Relaxed point defects in TmCl2F (Immm)

Each is one defect in a periodic cell, named by the atoms that it adds and removes. Nearby atoms may have rearranged, and its site needn't be the most stable one. Unless it was free, the lattice is the bulk crystal's, which may come from another functional.

One Cl vacancy (Cl23F12Tm12, charge +1), loosely relaxed in r2SCAN+rVV10:
47
Lattice="7.7629 -8.4424 0 9.7036 2.1106 -5.7563 9.7036 2.1106 5.7563" pbc="T T T"
Tm 13.59 -2.086 -5.698
Cl 15.518 -6.293 -4.128
Cl 11.652 -2.096 -3.954
Cl 15.528 -2.116 -3.948
Cl 6.095 0.017 -1.902
Cl 13.524 -4.333 -1.75
Cl 17.427 -4.3 -1.765
Cl 21.241 -4.274 -1.769
Cl 9.809 0.046 -1.758
Cl 13.62 0.067 -1.763
Cl 17.524 0.11 -1.751
Cl 9.679 -4.29 -1.703
Tm 4.184 0.001 -0.322
F 15.53 -2.115 -0.078
F 7.779 -6.41 0.032
F 15.532 -6.354 0.029
Tm 11.613 -4.246 0.039
Tm 15.471 -4.232 -0.021
Tm 19.317 -4.217 0.012
Tm 23.115 -4.21 0.028
F 7.828 -2.132 0.023
F 11.647 -2.128 0
F 19.4 -2.096 -0.006
F 23.226 -2.096 0.024
F 3.868 -2.041 0.047
Tm 7.942 -0.018 0.031
Tm 11.731 -0.007 0.022
Tm 15.59 0.003 -0.023
Tm 19.438 0.021 0.033
F 11.648 2.109 0.038
F 15.521 2.126 0.032
F 11.615 -6.409 0.068
Tm 7.761 -4.253 0.061
F 19.438 2.185 0.061
Cl 5.847 -0.045 1.635
Cl 13.568 -4.186 1.74
Cl 17.494 -0.037 1.747
Cl 9.698 -4.246 1.793
Cl 17.396 -4.234 1.76
Cl 21.251 -4.248 1.791
Cl 9.804 0.034 1.797
Cl 13.667 -0.001 1.76
Cl 15.253 -6.35 3.857
Cl 15.529 -2.113 4.083
Cl 11.668 -2.042 4.06
Cl 11.64 2.104 4.148
Tm 17.164 -6.339 5.41

One Cl vacancy (Cl23F12Tm12, charge -1), loosely relaxed in r2SCAN+rVV10:
47
Lattice="7.7629 -8.4424 0 9.7036 2.1106 -5.7563 9.7036 2.1106 5.7563" pbc="T T T"
Tm 13.577 -2.093 -5.74
Tm 9.963 2.11 -5.578
Cl 15.56 -6.326 -3.973
Cl 11.631 -2.195 -4.004
Cl 15.526 -2.105 -3.996
Cl 17.484 -4.214 -1.754
Cl 21.409 -4.212 -1.772
Cl 9.705 -4.231 -1.732
Cl 13.592 -4.216 -1.734
Cl 5.728 -0.015 -1.726
Cl 9.676 -0.005 -1.746
Cl 13.543 0.006 -1.737
Cl 17.451 -0.008 -1.74
Tm 7.641 -0.008 -0.051
F 7.753 -6.33 0.04
F 11.658 -6.33 0.043
F 15.527 -6.331 -0.013
Tm 7.765 -4.239 0.015
Tm 11.654 -4.241 0.01
Tm 15.557 -4.227 -0.006
Tm 19.473 -4.221 -0.046
Tm 23.421 -4.213 -0.036
F 3.879 -2.113 0.047
F 7.748 -2.126 -0.017
F 11.64 -2.119 -0.015
F 15.523 -2.11 -0.023
F 19.413 -2.106 -0.039
F 23.312 -2.097 -0.006
Tm 11.582 -0.003 0.009
Tm 15.493 0.007 -0.015
Tm 19.393 0.016 0.007
F 11.645 2.111 0
F 15.532 2.111 -0.003
F 19.384 2.106 0.04
Tm 3.613 -0.001 0.191
Cl 13.613 -4.189 1.739
Cl 17.514 -4.187 1.703
Cl 21.398 -4.195 1.688
Cl 9.64 -0.032 1.712
Cl 13.565 -0.033 1.724
Cl 17.44 -0.037 1.737
Cl 9.714 -4.147 1.753
Cl 5.803 -0.003 1.776
Cl 11.644 2.103 3.911
Cl 15.613 -6.323 4.021
Cl 11.638 -2.102 4.022
Cl 15.523 -2.111 4.023

One Cl vacancy (Cl23F12Tm12, charge -2, atomic moments summing to 0.6 μB), loosely relaxed in r2SCAN+rVV10:
47
Lattice="7.7629 -8.4424 0 9.7036 2.1106 -5.7563 9.7036 2.1106 5.7563" pbc="T T T"
Tm 13.595 -2.094 -5.741
Tm 9.966 2.111 -5.582
Cl 15.551 -6.33 -3.983
Cl 11.652 -2.203 -3.984
Cl 15.534 -2.116 -3.977
Cl 9.696 -4.23 -1.755
Cl 13.581 -4.222 -1.768
Cl 17.483 -4.232 -1.787
Cl 21.391 -4.231 -1.788
Cl 17.473 0.009 -1.756
Cl 5.742 -0.013 -1.731
Cl 9.691 0.001 -1.748
Cl 13.571 0.023 -1.744
Tm 19.43 -4.219 -0.059
Tm 23.396 -4.213 -0.055
F 19.413 -2.11 -0.058
Tm 7.673 -0.011 -0.06
F 7.751 -6.343 0.021
F 11.665 -6.343 0.02
F 15.532 -6.337 -0.033
Tm 7.765 -4.242 0.012
Tm 11.632 -4.243 -0.007
Tm 15.517 -4.225 -0.038
F 3.891 -2.103 0.049
F 7.758 -2.118 -0.014
F 11.652 -2.116 -0.023
F 15.528 -2.111 -0.048
F 23.31 -2.107 -0.027
Tm 11.632 -0.009 0.006
Tm 15.544 0.002 -0.008
Tm 19.432 0.015 0.013
F 11.65 2.108 -0.006
F 15.535 2.114 -0.001
F 19.392 2.115 0.049
Tm 3.619 -0.002 0.191
Cl 13.61 -4.204 1.734
Cl 17.492 -4.194 1.686
Cl 21.383 -4.201 1.667
Cl 9.66 -0.024 1.7
Cl 13.587 -0.032 1.723
Cl 9.717 -4.16 1.77
Cl 5.82 0.006 1.752
Cl 17.462 -0.043 1.753
Cl 11.654 2.098 3.907
Cl 15.611 -6.342 4.019
Cl 11.651 -2.082 4.007
Cl 15.526 -2.104 4.013

One Cl vacancy (Cl53F27Tm27, atomic moments summing to 0.6 μB), relaxed in r2SCAN+rVV10:
107
Lattice="7.7629 -4.2212 11.5126 3.8815 -8.4424 -11.5126 13.5851 2.1106 -5.7563" pbc="T T T"
Cl 15.556 -6.334 -15.523
Tm 15.53 -4.224 -11.553
Tm 3.975 -8.443 -11.457
Tm 19.392 -8.442 -11.506
F 11.619 -6.331 -11.538
F 15.518 -6.333 -11.54
F 19.407 -6.332 -11.501
Tm 7.666 -8.442 -11.449
F 7.707 -6.333 -11.406
Cl 9.674 -8.441 -9.764
Cl 13.548 -8.44 -9.81
Cl 17.433 -8.442 -9.786
Cl 21.357 -8.45 -9.787
Cl 9.726 -4.208 -9.767
Cl 13.602 -4.22 -9.798
Cl 17.456 -4.209 -9.794
Cl 3.905 -6.37 -7.531
Cl 7.751 -6.362 -7.527
Cl 11.659 -6.331 -7.512
Cl 15.534 -6.326 -7.503
Cl 19.41 -6.329 -7.503
Cl 11.671 -2.093 -7.49
Cl 15.53 -2.098 -7.478
F 9.703 -8.441 -5.779
F 13.586 -8.443 -5.77
F 17.479 -8.442 -5.766
F 21.374 -8.443 -5.77
Tm 5.827 -6.333 -5.762
Tm 9.71 -6.332 -5.781
Tm 13.597 -6.333 -5.76
Tm 17.472 -6.333 -5.757
F 5.836 -4.223 -5.784
F 9.707 -4.222 -5.785
F 13.585 -4.223 -5.752
Tm 9.708 -2.109 -5.766
F 17.474 -4.222 -5.741
Tm 13.591 -2.112 -5.732
Tm 17.462 -2.111 -5.725
F 13.64 0 -5.662
Cl 11.635 -10.553 -4.044
Cl 15.534 -10.55 -4.036
Cl 19.44 -10.558 -4.043
Cl 7.776 -6.325 -4.03
Cl 11.641 -6.341 -4.031
Cl 15.531 -6.344 -4.015
Cl 19.41 -6.341 -4.015
Cl 15.524 -2.169 -3.984
Cl 3.883 -2.124 -4.035
Cl 7.762 -2.109 -4.027
Cl 11.636 -2.123 -4.009
Cl 21.344 -8.447 -1.768
Cl 9.668 -0.003 -1.76
Cl 13.589 0.028 -1.761
Cl 9.723 -8.458 -1.727
Cl 13.586 -8.463 -1.719
Cl 17.446 -8.466 -1.734
Cl 5.797 -4.206 -1.728
Cl 9.695 -4.225 -1.745
Cl 13.576 -4.239 -1.74
Cl 17.457 -4.234 -1.75
Cl 5.72 -0.001 -1.726
Tm 7.764 -8.444 -0.003
Tm 11.647 -8.443 0.029
Tm 15.527 -8.443 0.027
Tm 19.411 -8.443 -0.016
F 7.758 -6.332 -0.012
F 11.635 -6.332 0.009
F 15.526 -6.332 0.012
F 19.397 -6.332 -0.024
Tm 7.754 -4.22 -0.004
Tm 11.636 -4.222 -0.001
Tm 15.522 -4.223 0
Tm 19.406 -4.221 -0.016
F 7.736 -2.11 -0.018
F 11.639 -2.11 -0.024
F 15.512 -2.11 -0.014
F 19.39 -2.108 -0.034
Tm 7.697 0.001 -0.034
Tm 11.614 0 -0.026
F 11.696 -10.554 0.099
F 3.823 -2.11 0.105
Cl 9.693 -4.209 1.74
Cl 13.578 -4.212 1.739
Cl 17.474 -4.212 1.735
Cl 21.353 -4.231 1.721
Cl 9.692 -8.434 1.754
Cl 13.586 -8.385 1.772
Cl 5.83 -4.226 1.756
Cl 7.762 -6.332 3.998
Cl 11.648 -6.321 3.996
Cl 15.539 -6.322 4.001
Cl 3.85 -2.075 3.991
Cl 7.766 -2.109 3.992
Cl 11.652 -2.105 4.003
Cl 15.554 -2.104 4.002
Cl 19.501 -2.109 4.031
F 9.719 -8.446 5.716
Tm 9.708 -6.332 5.736
Tm 13.588 -6.331 5.738
F 9.706 -4.223 5.734
F 13.599 -4.221 5.735
F 17.495 -4.221 5.737
Tm 5.819 -2.109 5.722
Tm 9.71 -2.112 5.741
Tm 13.605 -2.111 5.742
Tm 17.522 -2.111 5.726
Cl 9.706 -4.221 9.728

Zr in place of one Tm atom (Cl24F12Tm11Zr, charge -1), relaxed in r2SCAN+rVV10:
48
Lattice="7.7628 -8.4426 0 9.7035 2.1107 -5.7555 9.7035 2.1107 5.7555" pbc="T T T"
Cl 11.653 -2.128 -4.014
Cl 15.553 -2.084 -4.015
Cl 15.692 -6.329 -3.84
Cl 11.532 2.068 -3.844
Cl 9.732 -4.201 -1.737
Cl 13.651 -4.219 -1.726
Cl 17.591 -4.151 -1.707
Cl 21.534 -4.194 -1.694
Cl 9.623 -0.077 -1.717
Cl 5.659 -0.017 -1.713
Cl 13.555 -0.009 -1.727
Cl 17.462 -0.029 -1.733
F 7.794 -6.355 0.016
F 11.52 -6.331 0.007
F 15.543 -6.335 -0.004
Tm 3.898 -4.225 0.001
Tm 7.797 -4.227 0.001
Tm 11.707 -4.238 -0.002
Tm 15.645 -4.224 -0.001
Tm 19.617 -4.222 0.015
Tm 23.686 -4.218 0.011
F 3.759 -2.128 -0.013
F 7.715 -2.125 -0.012
F 11.66 -2.12 -0.004
F 15.544 -2.106 0
F 19.481 -2.101 0.011
F 23.446 -2.1 0.016
Zr 0.026 -0.003 0.001
Tm 3.511 -0.009 -0.01
Tm 7.586 -0.004 -0.016
Tm 11.561 -0.002 -0.004
Tm 15.492 0.012 0.003
Tm 19.405 0 0
F 11.662 2.109 -0.001
F 15.672 2.105 -0.002
F 19.418 2.128 -0.011
Cl 9.736 -4.188 1.734
Cl 13.651 -4.216 1.72
Cl 17.58 -4.155 1.716
Cl 21.539 -4.208 1.719
Cl 9.615 -0.072 1.701
Cl 5.667 -0.028 1.688
Cl 13.55 -0.009 1.726
Cl 17.465 -0.024 1.737
Cl 11.519 2.101 3.837
Cl 15.679 -6.299 3.859
Cl 11.651 -2.143 4.016
Cl 15.55 -2.1 4.016

Zr in place of one Tm atom (Cl24F12Tm11Zr, atomic moments summing to 0.7 μB), relaxed in r2SCAN+rVV10:
48
Lattice="7.7628 -8.4426 0 9.7035 2.1107 -5.7555 9.7035 2.1107 5.7555" pbc="T T T"
Cl 15.594 -6.338 -3.987
Cl 11.655 -2.1 -4.017
Cl 15.549 -2.113 -4.016
Cl 11.617 2.094 -3.993
Cl 9.72 -4.231 -1.74
Cl 13.616 -4.234 -1.739
Cl 17.519 -4.201 -1.731
Cl 21.414 -4.217 -1.726
Cl 5.788 0.003 -1.739
Cl 9.689 -0.019 -1.736
Cl 13.585 0.01 -1.735
Cl 17.478 0.001 -1.738
F 7.782 -6.381 0.01
F 11.612 -6.333 0.003
F 15.547 -6.339 -0.004
Tm 3.898 -4.224 0
Tm 7.787 -4.227 0
Tm 11.677 -4.223 -0.002
Tm 15.575 -4.228 -0.003
Tm 19.477 -4.219 0.006
Tm 23.393 -4.225 0.006
F 3.863 -2.115 -0.01
F 7.758 -2.128 -0.008
F 11.661 -2.113 -0.002
F 15.54 -2.114 0
F 19.443 -2.099 0.008
F 23.344 -2.112 0.011
Zr 0.017 -0.002 0.001
Tm 3.811 -0.001 -0.005
Tm 7.727 -0.008 -0.006
Tm 11.629 0.002 0.001
Tm 15.525 -0.004 0.002
Tm 19.414 0 0.001
F 11.656 2.113 0.001
F 15.593 2.106 0
F 19.421 2.155 -0.008
Cl 9.723 -4.224 1.738
Cl 13.619 -4.236 1.734
Cl 17.514 -4.207 1.734
Cl 21.416 -4.229 1.738
Cl 5.792 -0.007 1.728
Cl 9.685 -0.022 1.73
Cl 13.586 0.007 1.739
Cl 17.481 0.004 1.741
Cl 15.587 -6.322 3.994
Cl 11.652 -2.113 4.018
Cl 15.547 -2.127 4.017
Cl 11.609 2.112 3.988

Zr in place of one Tm atom (Cl54F27Tm26Zr, charge +1), relaxed in r2SCAN+rVV10:
108
Lattice="7.7628 -4.2213 11.5109 3.8814 -8.4426 -11.5109 13.5848 2.1107 -5.7555" pbc="T T T"
Cl 15.658 -6.331 -15.571
Tm 15.543 -8.441 -11.499
Tm 19.411 -8.444 -11.496
F 11.639 -6.337 -11.514
F 15.529 -6.332 -11.515
Tm 11.648 -4.221 -11.513
Tm 15.525 -4.22 -11.498
Cl 21.362 -8.467 -9.758
Cl 5.692 -8.444 -9.816
Cl 9.686 -8.441 -9.77
Cl 13.583 -8.442 -9.768
Cl 17.472 -8.444 -9.753
Cl 9.698 -4.245 -9.774
Cl 13.578 -4.221 -9.766
Cl 17.465 -4.218 -9.758
Cl 7.753 -6.353 -7.503
Cl 19.412 -6.354 -7.493
Cl 3.882 -6.343 -7.492
Cl 11.647 -6.335 -7.501
Cl 15.527 -6.333 -7.498
Cl 11.661 -2.064 -7.496
Cl 15.514 -2.062 -7.497
F 21.406 -8.459 -5.755
F 5.827 -8.444 -5.752
F 9.704 -8.443 -5.755
F 13.584 -8.447 -5.754
F 17.47 -8.448 -5.751
Tm 9.708 -6.332 -5.757
Tm 13.586 -6.337 -5.754
Tm 17.46 -6.332 -5.753
Tm 21.344 -6.33 -5.754
F 1.942 -4.221 -5.755
F 5.827 -4.219 -5.752
F 9.718 -4.216 -5.76
F 13.589 -4.213 -5.757
F 17.458 -4.218 -5.755
Tm 5.819 -2.111 -5.753
Tm 9.707 -2.113 -5.756
Tm 13.588 -2.131 -5.758
F 9.772 0.017 -5.755
F 13.585 0.084 -5.759
Tm 5.823 -6.332 -5.742
Cl 11.637 -10.563 -4.017
Cl 15.515 -10.577 -4.009
Cl 19.43 -10.56 -4.009
Cl 19.412 -6.356 -4.016
Cl 7.769 -6.329 -4.01
Cl 11.645 -6.331 -4.015
Cl 15.526 -6.338 -4.012
Cl 3.876 -2.083 -4.005
Cl 7.773 -2.076 -4.013
Cl 11.664 -2.059 -4.018
Cl 15.513 -2.059 -4.018
Cl 9.715 -8.492 -1.739
Cl 13.568 -8.493 -1.739
Cl 17.457 -8.477 -1.742
Cl 21.354 -8.469 -1.75
Cl 5.818 -4.197 -1.74
Cl 9.704 -4.214 -1.744
Cl 13.585 -4.221 -1.74
Cl 17.46 -4.223 -1.744
Cl 5.801 0.008 -1.749
Cl 9.716 0.025 -1.745
Cl 13.594 0.011 -1.737
F 11.644 -10.637 -0.004
F 15.458 -10.571 0.001
Tm 11.641 -8.422 -0.001
Tm 15.524 -8.44 0.002
F 7.772 -6.335 -0.002
F 11.641 -6.34 -0.001
F 15.512 -6.337 0.007
F 19.402 -6.334 -0.003
Tm 3.886 -4.223 -0.002
Tm 7.769 -4.221 -0.002
Tm 11.644 -4.216 -0.002
Tm 15.522 -4.221 0.002
Tm 19.407 -4.222 -0.013
F 3.825 -2.094 -0.002
F 7.76 -2.105 -0.005
F 11.646 -2.106 -0.001
F 15.525 -2.11 0.002
Tm 3.927 0 -0.002
Tm 7.791 0 -0.003
Cl 9.717 -8.492 1.74
Cl 13.567 -8.49 1.739
Cl 5.817 -4.199 1.738
Cl 9.703 -4.221 1.742
Cl 13.581 -4.219 1.747
Cl 17.476 -4.201 1.748
Cl 21.348 -4.211 1.737
Cl 7.765 -6.335 4.004
Cl 11.652 -6.331 4.011
Cl 15.532 -6.308 4.02
Cl 3.868 -2.087 4.004
Cl 7.758 -2.109 3.999
Cl 11.647 -2.111 4.013
Cl 15.543 -2.114 4.013
Cl 19.537 -2.11 4.056
Tm 9.705 -6.333 5.744
Tm 5.819 -2.109 5.742
Tm 9.688 -2.112 5.745
F 5.819 -4.22 5.754
F 9.701 -4.221 5.761
F 13.591 -4.216 5.76
Tm 13.557 -2.111 5.759
Tm 17.423 -2.111 5.754
Cl 9.574 -4.222 9.811
Zr 7.763 -4.221 11.508

Zr in place of one Tm atom (Cl24F12Tm11Zr, atomic moments summing to 0.7 μB), loosely relaxed in HSE06:
48
Lattice="7.7628 -8.4426 0 9.7035 2.1107 -5.7555 9.7035 2.1107 5.7555" pbc="T T T"
Cl 15.615 -6.337 -4.013
Cl 11.655 -2.097 -4.023
Cl 15.548 -2.117 -4.023
Cl 11.594 2.097 -4.018
Cl 9.72 -4.233 -1.729
Cl 13.618 -4.229 -1.733
Cl 17.514 -4.202 -1.73
Cl 21.407 -4.216 -1.718
Cl 5.796 0 -1.726
Cl 9.695 -0.02 -1.732
Cl 13.585 0.006 -1.729
Cl 17.481 0.003 -1.727
F 7.779 -6.385 0.009
F 11.618 -6.333 0.002
F 15.55 -6.339 -0.004
Tm 3.897 -4.224 0
Tm 7.784 -4.23 0
Tm 11.679 -4.223 -0.002
Tm 15.572 -4.228 -0.003
Tm 19.466 -4.218 0.005
Tm 23.387 -4.225 0.005
F 3.864 -2.116 -0.009
F 7.761 -2.13 -0.007
F 11.662 -2.112 -0.001
F 15.539 -2.114 0
F 19.44 -2.096 0.007
F 23.342 -2.111 0.01
Zr 0.018 -0.002 0.001
Tm 3.817 -0.002 -0.004
Tm 7.738 -0.009 -0.005
Tm 11.63 0.002 0.001
Tm 15.524 -0.003 0.002
Tm 19.418 0.004 0.001
F 11.652 2.113 0.001
F 15.586 2.107 0
F 19.425 2.159 -0.007
Cl 9.722 -4.227 1.727
Cl 13.619 -4.232 1.729
Cl 17.507 -4.207 1.73
Cl 21.407 -4.226 1.727
Cl 5.797 -0.008 1.718
Cl 9.69 -0.023 1.73
Cl 13.584 0.003 1.733
Cl 17.482 0.005 1.73
Cl 15.61 -6.324 4.019
Cl 11.653 -2.109 4.024
Cl 15.547 -2.13 4.024
Cl 11.59 2.111 4.015

Zr in place of one Tm atom (Cl24F12Tm11Zr, charge -1), loosely relaxed in HSE06:
48
Lattice="7.7628 -8.4426 0 9.7035 2.1107 -5.7555 9.7035 2.1107 5.7555" pbc="T T T"
Cl 11.651 -2.133 -4.026
Cl 15.55 -2.083 -4.025
Cl 15.697 -6.331 -3.866
Cl 11.521 2.073 -3.871
Cl 9.736 -4.2 -1.727
Cl 13.65 -4.219 -1.717
Cl 17.59 -4.153 -1.699
Cl 21.55 -4.195 -1.674
Cl 9.621 -0.074 -1.711
Cl 5.65 -0.016 -1.701
Cl 13.553 -0.006 -1.712
Cl 17.466 -0.028 -1.724
F 7.79 -6.354 0.016
F 11.522 -6.33 0.005
F 15.544 -6.335 -0.005
Tm 3.898 -4.224 0.001
Tm 7.796 -4.228 0.001
Tm 11.706 -4.238 -0.002
Tm 15.644 -4.224 -0.003
Tm 19.615 -4.222 0.012
Tm 23.7 -4.219 0.013
F 3.754 -2.127 -0.012
F 7.716 -2.126 -0.011
F 11.66 -2.12 -0.004
F 15.543 -2.107 -0.001
F 19.482 -2.101 0.01
F 23.451 -2.101 0.014
Zr 0.025 -0.002 0.005
Tm 3.504 -0.008 -0.008
Tm 7.585 -0.005 -0.014
Tm 11.556 -0.002 -0.003
Tm 15.499 0.011 0.002
Tm 19.404 0.002 0.001
F 11.658 2.108 0
F 15.676 2.105 -0.001
F 19.42 2.128 -0.01
Cl 9.739 -4.188 1.725
Cl 13.651 -4.219 1.712
Cl 17.579 -4.157 1.707
Cl 21.551 -4.208 1.696
Cl 9.613 -0.072 1.698
Cl 5.659 -0.025 1.68
Cl 13.549 -0.01 1.712
Cl 17.468 -0.025 1.727
Cl 15.689 -6.305 3.878
Cl 11.506 2.105 3.864
Cl 11.65 -2.146 4.028
Cl 15.549 -2.098 4.026
